Relaxed structures: amorphous SiO2/HfO2 with an oxide layer of 75% Nd and 25% W

Each slab has the added oxide between SiO2 below and HfO2 above. Learned potentials melted, quenched and relaxed it. DFT then relaxed only its middle, for up to 12 steps.

A slab (Hf24Nd6O111Si24W2), relaxed in r2SCAN:
167
Lattice="10.5 0 0 0 10.5 0 0 0 30" pbc="T T F"
O 3.696 0.195 5.431
O 1.957 2.213 5.468
O 0.95 10.071 5.517
O 6.264 9.827 5.631
O 7.103 7.134 5.804
O 8.821 9.131 5.814
Si 2.177 0.62 5.891
O 6.562 4.452 5.899
O 9.173 5.46 5.894
O 1.336 4.87 5.984
O 0.394 7.495 6.145
O 3.919 3.954 6.243
Si 5.102 0.3 6.287
Si 2.313 3.588 6.335
Si 7.601 5.665 6.341
Si 7.304 8.705 6.259
Si 10.387 9.056 6.301
O 5.554 1.892 6.407
Si 0.138 5.901 6.495
Si 5.445 3.518 6.701
O 2.238 0.575 7.499
O 10.259 9.547 7.844
O 4.855 10.169 7.771
O 2.057 3.175 7.882
O 6.982 8.707 7.872
O 7.612 5.646 7.963
O 0.058 5.784 8.11
O 5.776 3.847 8.291
Si 1.889 1.726 8.566
Si 5.565 8.991 8.637
O 2.398 6.508 8.658
O 4.657 7.613 8.676
O 0.335 1.472 8.963
Si 6.919 4.729 9.095
Si 10.296 10.442 9.173
Si 1.01 5.997 9.331
Si 3.622 6.876 9.659
O 2.808 1.763 9.917
O 7.997 3.746 9.87
O 8.848 10.485 9.897
O 5.822 9.573 10.088
O 1.292 4.659 10.213
O 6.353 5.739 10.203
O 0.84 9.838 10.274
O 0.538 7.107 10.44
O 3.771 5.465 10.543
O 3.032 7.925 10.78
Si 2.461 4.855 11.33
Si 8.471 0.257 11.46
Si 2.92 1.892 11.524
Si 7.859 3.342 11.457
O 7.865 1.732 11.606
Si 1.674 7.483 11.556
Si 6.024 9.026 11.591
O 5.862 7.476 11.714
Si 6.319 5.855 11.883
Si 0.834 10.143 11.865
O 6.523 4.066 11.983
O 2.587 3.428 12.08
O 7.47 9.638 12.057
O 1.9 0.804 12.192
O 4.37 1.652 12.164
O 9.854 0.095 12.337
O 1.968 6.065 12.354
O 9.034 3.907 12.503
O 4.86 9.731 12.455
O 7.804 6.206 12.629
O 1.195 8.675 12.555
O 5.232 5.679 13.194
Si 8.506 5.062 13.529
W 4.824 0.605 13.725
O 6.417 1.104 14.244
O 0.406 2.2 14.278
Si 5.613 4.726 14.429
O 7.274 4.482 14.553
O 3.358 1.219 14.677
O 4.692 3.47 14.693
O 9.494 5.684 14.672
O 4.824 9.65 14.904
O 0.77 9.832 15.121
Nd 2.513 3.479 15.184
W 0.191 0.988 15.518
O 2.324 5.849 15.462
Nd 0.465 7.418 15.534
O 5.461 5.635 15.846
O 9.009 0.898 16.061
Nd 6.891 9.996 16.148
Nd 7.745 5.789 16.542
Hf 3.792 6.656 16.562
Nd 3.369 10.302 16.612
O 1.446 1.68 16.657
O 8.912 7.814 16.704
O 2.29 8.107 16.85
O 5.212 8.13 16.905
O 5.384 0.721 17.059
O 3.146 3.709 17.463
Nd 5.355 2.668 18.206
O 7.518 4.209 18.235
O 0.081 4.045 18.485
O 3.71 6.536 18.543
O 0.231 6.766 18.546
O 7.207 9.325 18.482
O 3.329 1.325 18.567
O 7.439 1.556 18.582
O 7.16 6.788 18.636
O 0.227 9.298 18.558
O 0.044 1.544 18.72
Hf 1.794 2.741 18.722
Hf 8.989 8.147 18.828
O 3.661 9.177 18.794
Hf 5.512 8.161 18.949
Hf 8.95 2.836 19.03
Hf 1.858 8.131 18.984
O 5.371 4.362 19.943
Hf 7.175 0.276 20.114
O 2.059 4.295 20.08
Hf 0.187 5.423 20.059
Hf 7.166 5.398 20.1
Hf 0.164 0.188 20.183
Hf 3.684 0.212 20.206
Hf 3.717 5.422 20.234
O 8.908 9.591 20.314
O 8.9 4.311 20.442
O 5.501 9.584 20.388
O 5.383 1.58 20.492
O 8.969 6.842 20.493
O 1.88 9.567 20.455
O 1.88 1.641 20.603
O 1.936 6.812 20.578
O 5.405 6.842 20.595
O 8.9 1.615 20.679
O 0.164 0.46 22.26
O 3.661 0.461 22.259
O 7.165 0.461 22.259
O 0.166 5.71 22.258
O 3.668 5.712 22.259
O 7.17 5.711 22.256
O 0.169 2.989 22.457
O 3.669 2.988 22.459
O 7.171 2.989 22.456
O 0.169 8.238 22.453
O 3.668 8.24 22.453
O 7.167 8.239 22.451
Hf 1.917 1.877 22.745
Hf 5.421 1.878 22.744
Hf 8.918 1.876 22.745
Hf 1.918 7.127 22.741
Hf 5.417 7.127 22.739
Hf 8.918 7.127 22.738
Hf 0.169 4.462 23.845
Hf 3.67 4.462 23.846
Hf 7.171 4.466 23.843
Hf 0.166 9.713 23.844
Hf 3.667 9.714 23.844
Hf 7.167 9.711 23.843
O 1.915 0.508 24.218
O 5.415 0.509 24.215
O 8.916 0.509 24.22
O 1.919 5.758 24.214
O 5.421 5.759 24.213
O 8.918 5.762 24.216
O 1.918 3.316 24.273
O 5.422 3.319 24.27
O 8.919 3.319 24.27
O 1.917 8.567 24.266
O 5.418 8.567 24.267
O 8.915 8.568 24.263

A slab (Hf24Nd6O111Si24W2), relaxed in r2SCAN:
167
Lattice="10.5 0 0 0 10.5 0 0 0 30" pbc="T T F"
O 8.274 3.358 5.287
O 6.327 1.685 5.369
O 5.627 4.313 5.603
O 10.084 5.055 5.697
O 4.597 10.316 5.729
O 1.891 0.118 5.827
Si 6.782 3.162 5.859
O 0.167 2.249 6.002
Si 9.652 3.538 6.143
O 1.067 7.062 6.149
O 9.786 10.264 6.128
O 9.02 7.674 6.169
O 7.184 9.766 6.231
Si 5.993 0.391 6.296
O 3.303 5.57 6.444
O 3.271 8.268 6.368
Si 3.222 9.884 6.449
Si 0.534 0.724 6.531
Si 10.114 6.482 6.507
Si 8.67 9.215 6.659
Si 4.653 4.762 6.868
Si 2.508 6.942 6.861
O 6.888 3.154 7.487
O 4.352 3.371 7.705
O 9.363 3.619 7.726
O 5.704 0.952 7.82
O 5.41 5.811 7.834
O 3.261 10.345 8.001
O 9.987 6.098 8.099
O 0.81 0.624 8.161
Si 5.638 2.513 8.293
O 8.748 9.251 8.281
O 2.224 7.022 8.453
Si 9.175 4.836 8.765
O 6.569 7.898 8.779
O 7.698 5.417 9.029
Si 6.348 6.304 9.034
Si 2.168 0.381 9.05
Si 7.808 8.751 9.511
O 5.778 2.962 9.848
Si 1.92 7.891 9.813
O 2.788 1.552 9.928
O 1.87 9.518 9.87
O 9.438 4.205 10.268
O 0.46 7.479 10.335
O 5.662 5.693 10.386
O 7.613 10.082 10.435
O 8.446 7.615 10.515
O 9.467 1.513 10.831
O 3.523 3.97 10.761
Si 5.132 4.149 10.813
O 3.034 7.422 10.86
O 1.11 3.096 11.047
Si 2.649 2.614 11.158
Si 10.044 2.972 11.229
Si 9.84 7.864 11.427
Si 8.712 0.204 11.512
O 9.747 9.46 11.794
Nd 7.826 5.297 12.038
O 5.696 4.117 12.301
Si 2.974 7.634 12.47
O 3.1 2.17 12.607
O 9.837 6.727 12.56
O 9.564 3.495 12.718
O 4.339 8.419 12.794
O 8.1 0.812 12.853
O 7.3 7.231 13.12
O 1.71 8.45 13.078
O 2.903 6.186 13.168
O 6.207 9.863 13.643
Nd 3.597 4.142 13.789
O 0.465 1.631 14.016
Si 0.044 3.147 14.117
O 1.216 4.258 14.085
Si 5.078 8.859 14.149
Si 7.233 0.489 14.216
O 7.507 4.956 14.305
Nd 0.859 6.618 14.456
O 6.472 1.843 14.692
Nd 1.738 10.393 14.733
W 7.314 6.636 14.816
O 5.596 7.515 14.956
O 4.092 9.66 15.154
O 8.962 7.104 15.429
O 8.055 10.292 15.406
O 9.715 3.481 15.509
O 4.97 4.209 15.607
O 1.569 8.411 15.878
O 2.951 5.922 16.052
Hf 6.049 2.684 16.457
O 2.564 0.643 16.729
O 6.857 6.165 16.683
Hf 4.747 5.709 16.988
O 10.035 1.132 17.077
O 5.453 0.96 17.177
O 7.808 2.415 17.183
O 0.332 6.409 17.168
Hf 4.033 10.029 17.172
W 9.776 2.843 17.299
O 4.418 7.834 17.271
Hf 2.114 7.227 17.355
Hf 8.888 6.473 17.528
Nd 7.808 10.498 17.607
O 0.911 3.394 17.817
O 8.87 4.562 18.102
O 5.386 4.042 18.18
O 8.375 8.244 18.217
O 3.425 6.093 18.709
O 2.615 8.911 18.661
O 5.57 9.477 18.816
O 9.372 2.542 19.286
Hf 4.541 7.738 19.337
O 9.358 10.21 19.378
Nd 2.219 2.862 19.743
O 5.932 6.414 19.722
O 9.386 6.428 19.707
O 3.707 0.869 19.992
Hf 5.675 4.523 20.141
Hf 9.057 8.37 20.143
O 7.208 1.117 20.228
Hf 9.26 4.494 20.166
O 0.909 1.056 20.411
Hf 2.125 9.98 20.376
Hf 5.575 0.1 20.467
Hf 9.281 1.136 20.631
O 4.052 3.693 20.844
O 7.455 3.883 20.826
O 0.443 3.79 20.9
O 0.495 8.785 20.867
O 3.982 8.913 20.911
O 7.342 8.918 20.929
O 2.2 4.992 22.511
O 5.701 4.997 22.512
O 9.192 4.997 22.513
O 2.2 10.241 22.506
O 5.701 10.245 22.508
O 9.191 10.245 22.507
O 2.203 2.466 22.702
O 5.705 2.468 22.707
O 9.203 2.47 22.705
O 2.202 7.715 22.704
O 5.702 7.718 22.708
O 9.201 7.718 22.705
Hf 0.453 3.581 22.993
Hf 3.953 3.581 22.993
Hf 7.452 3.586 22.996
Hf 0.453 8.83 22.989
Hf 3.954 8.83 22.99
Hf 7.452 8.835 22.993
Hf 2.203 0.994 24.089
Hf 5.703 0.995 24.093
Hf 9.201 0.996 24.091
Hf 2.203 6.245 24.093
Hf 5.703 6.246 24.097
Hf 9.201 6.247 24.096
O 0.454 2.141 24.518
O 3.952 2.141 24.519
O 7.454 2.143 24.52
O 0.451 4.951 24.464
O 3.953 4.95 24.466
O 7.45 4.952 24.475
O 0.453 7.393 24.519
O 3.952 7.393 24.521
O 7.454 7.394 24.522
O 0.45 10.2 24.459
O 3.952 10.2 24.461
O 7.451 10.202 24.469

A slab (Hf24Nd6O111Si24W2), relaxed in r2SCAN:
167
Lattice="10.5 0 0 0 10.5 0 0 0 30" pbc="T T F"
O 10.432 10.447 5.171
O 2.629 0.649 5.272
O 0.204 5.222 5.269
O 7.85 9.579 5.294
O 0.784 2.546 5.449
O 2.8 4.302 5.389
O 5.471 4.987 5.501
O 8.093 5.905 5.46
O 9.876 7.841 5.623
O 6.049 7.687 5.654
O 5.212 10.276 5.668
Si 1.084 0.961 5.753
Si 1.238 4.073 5.85
Si 9.383 9.387 5.864
O 4.524 2.376 5.984
Si 6.55 6.152 5.967
Si 9.622 6.257 5.97
Si 4.026 0.804 6.14
Si 4.257 4.004 6.084
Si 6.425 9.243 6.052
O 1.032 0.646 7.34
O 1.184 4.244 7.462
O 9.28 9.691 7.469
O 4.113 4.438 7.641
O 6.723 6.075 7.562
O 9.85 6.064 7.588
O 3.598 0.367 7.674
O 6.734 9.429 7.654
Si 8.024 10.09 8.418
Si 2.177 0.593 8.463
O 7.815 1.216 8.508
Si 0.467 5.274 8.482
O 5.628 2.714 8.788
Si 6.318 6.45 9.021
O 2.282 2.063 9.09
Si 4.73 4.034 9.067
O 1.54 6.308 9.147
O 5.266 7.674 9.16
Si 6.864 2.02 9.608
O 10.389 4.374 9.697
O 5.639 5.17 9.715
O 1.846 10.088 9.679
O 7.698 6.644 9.814
O 8.08 9.559 9.954
O 3.606 3.884 10.218
Si 2.757 2.562 10.528
O 7.667 3.128 10.507
O 6.182 0.974 10.641
Si 1.88 6.71 10.698
Si 4.76 7.936 10.688
O 3.448 7.02 10.93
O 4.484 9.499 10.937
O 1.081 8.04 11.092
Si 1.245 9.65 11.139
Si 0.444 4.163 11.213
O 3.664 1.51 11.348
O 10.186 10.124 11.302
O 1.446 2.89 11.401
Si 7.494 6.828 11.407
Si 8.764 9.389 11.421
Si 4.931 0.443 11.527
O 1.29 5.492 11.608
O 6.003 7.445 11.615
O 8.744 7.79 11.76
Si 8.054 3.809 11.952
O 9.672 3.863 12.123
O 7.645 5.411 12.173
O 1.998 10.104 12.471
O 8.055 9.906 12.821
O 5.175 0.482 13.092
O 7.443 3.116 13.225
O 2.561 4.031 13.922
O 2.055 7.004 13.898
Nd 2.97 1.474 13.982
O 6.879 7.654 14.093
Si 7.978 8.844 14.162
O 0.57 1.182 14.35
Nd 1.048 9.118 14.416
O 9.373 8.08 14.481
Nd 6.841 1.446 14.575
W 1.801 5.431 14.705
O 0.044 5.222 14.881
Nd 8.258 5.893 14.901
O 4.707 1.986 15.234
O 7.45 9.817 15.339
O 2.88 9.95 15.478
W 0.335 1.524 16.122
Nd 5.538 8.473 16.152
O 1.913 2.449 16.273
O 9.396 2.552 16.263
O 2.514 5.752 16.312
O 0.195 10.219 16.426
O 6.812 2.926 16.462
O 7.02 6.552 16.567
Hf 5.059 2.176 17.139
O 5.907 0.209 17.339
O 3.701 7.888 17.762
Nd 2.299 9.822 17.848
O 4.007 3.847 17.926
O 9.013 4.916 17.972
Hf 7.94 3.167 18.109
O 0.977 7.9 18.085
O 3.534 1.271 18.236
O 0.771 1.421 18.178
O 8.748 8.298 18.245
O 8.533 1.149 18.308
O 1.253 4.615 18.34
Hf 2.284 6.409 18.291
O 6.25 8.223 18.328
Hf 2.264 2.874 18.591
Hf 7.611 6.496 18.579
Hf 7.534 9.939 18.584
O 6.636 4.668 18.745
O 5.988 2.329 19.138
O 3.858 6.106 19.613
Hf 10.235 4.751 19.738
Hf 4.814 7.955 19.691
Hf 10.212 8.224 19.704
Hf 10.041 1.158 19.809
Hf 4.956 4.364 19.768
O 3.785 9.702 19.775
O 9.064 3.043 19.876
Hf 4.656 1.008 20.002
O 9.109 6.455 20.042
O 1.157 6.46 20.139
O 0.976 9.932 20.138
O 8.956 9.927 20.133
O 1.037 2.848 20.246
O 6.312 10.172 20.212
O 3.624 2.836 20.292
O 6.436 6.666 20.344
O 5.092 8.284 21.72
O 5.196 4.735 21.809
O 10.479 4.709 21.84
O 10.431 1.125 21.904
O 10.443 8.131 21.896
O 2.454 8.183 21.943
O 5.266 1.217 22
O 2.532 4.721 22.002
O 2.471 1.065 22.088
Hf 1.631 2.928 22.23
Hf 1.425 6.383 22.248
Hf 6.458 9.878 22.236
O 7.726 4.421 22.292
Hf 1.343 9.879 22.312
Hf 6.668 6.248 22.419
O 7.702 8.273 22.463
O 7.777 0.789 22.888
Hf 6.579 2.726 23.378
Hf 3.942 8.156 23.357
Hf 9.305 4.607 23.476
Hf 4.061 4.857 23.511
Hf 9.364 7.948 23.514
Hf 3.993 0.97 23.61
Hf 9.538 1.27 23.609
O 3.218 2.933 23.68
O 0.302 2.933 23.755
O 0.111 6.359 23.818
O 2.798 6.474 23.846
O 5.29 6.685 23.793
O 5.237 9.692 23.805
O 8.171 6.299 23.937
O 2.687 9.816 23.919
O 10.21 9.844 23.962
O 8.389 2.879 24.318
O 5.75 4.212 24.297
O 5.519 1.66 24.617

A slab (Hf24Nd6O111Si24W2), relaxed in r2SCAN:
167
Lattice="10.5 0 0 0 10.5 0 0 0 30" pbc="T T F"
O 8.019 7.15 5.325
O 6.321 9.27 5.43
O 5.318 6.712 5.576
O 4.869 4.063 5.717
O 8.17 0.663 5.78
Si 6.573 7.713 5.903
O 5.598 1.404 5.952
O 0.346 6.641 5.972
O 3.066 2.214 6.13
Si 6.651 0.181 6.217
O 2.818 5.676 6.223
Si 4.449 5.534 6.317
O 0.367 1.914 6.368
Si 4.62 2.615 6.45
Si 9.285 6.987 6.363
O 8.524 3.012 6.549
Si 9.27 1.555 6.645
O 1.88 10.378 6.695
Si 1.857 1.486 6.927
Si 1.638 6.504 6.974
O 9.398 8.479 7.016
O 8.886 5.684 7.245
O 2.342 7.92 7.293
O 6.735 7.722 7.522
Si 8.494 4.187 7.662
O 6.513 10.289 7.815
O 4.791 5.529 7.912
Si 1.972 9.331 7.928
O 9.37 0.597 7.968
O 4.869 2.918 8.051
Si 9.541 9.507 8.271
O 7.057 4.287 8.362
O 1.124 5.967 8.44
O 2.27 1.735 8.515
Si 6.81 8.898 8.632
O 9.59 3.572 8.69
Si 5.484 4.293 8.707
O 0.569 9.319 8.765
O 3.149 9.835 8.92
O 8.327 9.039 9.262
Si 2.941 0.784 9.66
O 5.784 8.694 9.826
O 1.41 3.864 9.935
Si 1.338 5.514 9.978
Si 10.276 3.824 10.123
O 4.412 1.294 10.15
O 4.981 4.216 10.247
O 10.293 5.436 10.603
O 2.484 6.274 10.804
O 1.946 0.556 10.923
O 7.173 1.722 10.949
O 9.595 2.761 11.092
Si 5.611 1.324 11.233
Si 5.643 8.775 11.43
O 7.503 4.354 11.629
Si 8.098 2.885 11.721
O 1.695 8.508 11.728
Si 4.519 3.921 11.785
O 4.289 8.032 11.789
O 10.03 10.037 11.778
Si 1.13 10.027 11.896
O 5.614 10.345 11.912
Si 2.827 7.373 11.987
O 2.965 3.505 12.071
O 6.982 8.134 12.1
O 5.26 2.499 12.326
O 4.921 5.187 12.671
Hf 8.542 9.267 12.891
Nd 7.424 5.967 13.21
O 8.384 2.562 13.329
O 0.646 2.889 13.399
O 1.47 10.425 13.436
Si 2.244 3.146 13.51
O 2.758 6.769 13.47
O 9.235 7.647 13.7
O 9.487 4.899 13.905
O 3.027 1.85 14.135
Si 9.703 3.285 14.123
O 7.657 10.397 14.09
O 2.47 4.472 14.428
Nd 6.118 1.496 14.646
O 5.568 6.778 14.573
W 4.207 5.498 14.655
Nd 0.549 6.495 14.669
W 2.651 0.076 14.883
O 5.154 4.068 15.005
O 4.43 10.231 14.97
O 2.118 8.797 15.396
O 9.672 2.907 15.654
O 3.641 6.156 16.221
O 1.965 0.703 16.357
O 9.884 6.503 16.582
Nd 5.116 8.116 16.642
O 6.124 1.92 16.71
O 7.301 8.312 16.78
O 10.193 9.532 17.314
Hf 1.683 9.111 17.41
Nd 10.091 3.998 17.595
O 1.651 4.799 17.623
Hf 8.943 7.883 17.627
O 3.689 9.649 17.752
O 7.796 4.098 18.362
O 1.732 7.446 18.429
Hf 6.631 2.449 18.489
O 4.605 6.976 18.63
O 8.166 1.243 18.683
O 0.561 2.172 18.757
Hf 3.021 5.468 18.768
O 4.608 4.145 18.855
Hf 9.925 0.481 19.034
O 8.182 6.705 19.101
O 1.492 10.18 19.172
Hf 3.485 0.136 19.499
O 5.028 1.496 19.513
O 9.423 9.024 19.686
O 2.508 3.985 20.221
O 9.836 4.043 20.231
Hf 7.966 4.808 20.228
O 6.363 8.842 20.344
Hf 4.84 7.554 20.474
Hf 0.878 2.832 20.627
Hf 4.406 3.173 20.562
O 6.504 3.407 20.568
Nd 1.187 8.134 20.575
O 3.472 9.043 20.558
Hf 8.094 7.958 20.721
O 3.025 6.445 20.847
O 2.845 1.537 20.922
O 10.138 1.1 20.952
O 6.539 6.282 21.012
O 9.8 6.693 21.093
O 1.167 4.707 22.584
O 4.662 4.709 22.587
O 8.171 4.711 22.587
O 1.162 9.959 22.579
O 4.672 9.96 22.58
O 8.166 9.961 22.579
O 1.171 1.987 22.767
O 4.665 1.988 22.773
O 8.168 1.987 22.773
O 1.168 7.233 22.777
O 4.667 7.235 22.775
O 8.165 7.236 22.775
Hf 2.917 0.869 23.058
Hf 6.416 0.87 23.061
Hf 9.918 0.868 23.06
Hf 2.917 6.116 23.07
Hf 6.415 6.119 23.067
Hf 9.916 6.117 23.069
Hf 1.169 3.451 24.165
Hf 4.666 3.452 24.168
Hf 8.17 3.452 24.166
Hf 1.167 8.703 24.164
Hf 4.668 8.704 24.163
Hf 8.166 8.707 24.164
O 2.912 4.743 24.543
O 6.417 4.746 24.538
O 9.921 4.745 24.544
O 2.914 9.993 24.526
O 6.419 9.999 24.535
O 9.916 9.997 24.535
O 2.916 2.299 24.593
O 6.416 2.305 24.589
O 9.92 2.303 24.586
O 2.919 7.553 24.595
O 6.415 7.556 24.593
O 9.915 7.555 24.592

A slab (Hf24Nd6O111Si24W2), relaxed in r2SCAN:
167
Lattice="10.5 0 0 0 10.5 0 0 0 30" pbc="T T F"
O 5.676 0.878 5.286
O 5.989 3.707 5.419
O 4.788 8.552 5.502
O 7.83 5.786 5.694
O 5.156 6.067 6.049
O -0.001 6.681 6.141
Si 5.198 10.013 6.105
Si 5.959 2.256 6.169
Si 6.423 5.077 6.195
O 2.629 6.923 6.181
Si 4.192 7.309 6.408
Si 8.938 6.659 6.549
O 8.448 8.192 6.542
O 2.158 2.069 6.563
O 1.403 4.589 6.558
O 8.978 0.225 6.777
O 7.445 2.252 6.792
O 3.774 10.405 6.775
Si 1.363 6.176 6.881
O 10.113 2.678 7.084
O 6.44 9.789 7.127
Si 1.163 3.161 7.245
O 4.737 2.256 7.269
Si 8.029 9.513 7.335
Si 3.377 1.341 7.359
Si 8.837 1.728 7.389
O 6.666 4.734 7.789
O 4.245 7.67 8.006
O 8.926 6.031 8.059
O 1.363 6.406 8.509
O 6.693 7.176 8.63
Si 7.486 5.762 8.743
O 1.645 3.34 8.8
O 2.813 1.052 8.856
O 8.263 9.516 8.945
O 8.643 1.626 8.997
Si 5.213 7.354 9.246
Si 7.985 0.395 9.842
Si 2.055 2.132 9.763
O 4.993 5.965 10.136
Si 1.515 6.811 10.103
O 5.314 8.648 10.165
O 6.538 1.088 10.291
O 7.545 5.322 10.294
O 0.019 7.271 10.643
O 2.597 7.868 10.616
O 0.934 1.402 10.704
O 3.207 2.737 10.688
O 1.793 5.342 10.865
O 5.838 3.571 11.069
Si 6.107 5.18 11.083
O 8.571 10.485 11.284
Si 6.351 2.112 11.578
Nd 4.029 9.539 11.563
O 8.222 8.066 11.922
Si 9.797 7.672 12.015
Si 3.585 2.476 12.226
Si 1.761 4.573 12.246
O 4.911 1.589 12.309
Si 0.908 1.731 12.315
Si 7.72 9.561 12.347
O 0.718 3.353 12.379
O 6.015 5.739 12.587
O 6.175 9.743 12.581
O 7.427 2.095 12.731
O 2.462 1.434 12.803
O 3.268 3.993 12.774
O 0.125 8.841 12.825
O 9.665 6.405 13.041
O 10.459 0.929 13.29
O 1.567 5.652 13.443
O 3.825 8.452 13.726
O 8.449 9.878 13.815
Nd 4.092 6.087 13.855
Si 10.103 9.941 13.929
Si 0.172 5.926 14.266
O 9.773 4.652 14.736
Nd 7.034 1.275 14.822
Nd 7.785 6.164 14.799
O 5.603 2.899 15.129
O 5.614 5.91 15.359
O 0.325 7.043 15.37
W 4.041 9.206 15.399
O 0.019 9.845 15.441
O 5.617 9.988 15.532
O 2.923 4.928 15.579
O 2.793 10.396 15.644
O 1.017 2.799 16.232
O 7.625 4.327 16.221
Hf 9.474 3.622 16.527
Hf 5.585 4.251 16.502
O 3.882 7.859 16.528
O 8.525 1.758 16.734
O 8.056 6.99 16.792
W 2.173 4.157 17.008
Nd 0.906 0.669 17.051
O 3.846 3.184 17.109
O 0.404 4.955 17.189
Nd 0.449 7.235 17.687
O 2.614 5.703 18.11
O 2.775 0.592 18.331
O 5.613 6.022 18.285
O 5.995 3.472 18.453
O 9.14 3.5 18.518
Hf 7.357 7.394 18.549
O 2.258 8.436 18.533
O 5.709 8.628 18.527
O 5.798 0.981 18.558
O 9.181 8.416 18.582
O 2.123 3.266 18.746
Hf 7.564 2.132 18.77
Hf 4.015 7.351 18.767
Hf 4.06 2.011 18.941
O 0.331 0.283 19.236
O 0.427 5.886 19.746
O 7.688 5.842 19.839
O 7.853 0.561 19.91
Hf 5.781 4.798 20.032
Hf 2.274 9.886 19.979
Hf 2.14 4.769 20.11
Hf 9.398 9.668 20.105
Hf 5.814 9.999 20.056
Hf 9.402 4.647 20.16
O 3.978 5.924 20.254
O 4.06 0.614 20.442
O 7.506 3.32 20.53
O 4.149 3.4 20.474
O 4.038 8.612 20.453
O 7.446 8.606 20.523
O 0.526 3.504 20.674
O 0.617 8.708 20.66
O 2.297 4.559 22.204
O 5.795 4.562 22.204
O 9.288 4.563 22.205
O 2.296 9.809 22.205
O 5.796 9.813 22.206
O 9.289 9.814 22.206
O 2.301 2.033 22.396
O 5.801 2.036 22.402
O 9.3 2.038 22.402
O 2.301 7.284 22.398
O 5.802 7.286 22.402
O 9.299 7.288 22.402
Hf 0.551 3.15 22.689
Hf 4.051 3.151 22.689
Hf 7.549 3.153 22.692
Hf 0.551 8.4 22.689
Hf 4.052 8.4 22.69
Hf 7.549 8.403 22.693
Hf 2.301 0.564 23.789
Hf 5.801 0.565 23.792
Hf 9.3 0.567 23.791
Hf 2.301 5.813 23.787
Hf 5.801 5.813 23.791
Hf 9.3 5.816 23.79
O 0.553 1.712 24.215
O 4.048 1.712 24.216
O 7.552 1.715 24.217
O 0.547 4.521 24.157
O 4.05 4.52 24.16
O 7.545 4.523 24.164
O 0.553 6.961 24.215
O 4.05 6.962 24.216
O 7.552 6.965 24.218
O 0.547 9.771 24.159
O 4.051 9.771 24.161
O 7.546 9.774 24.166
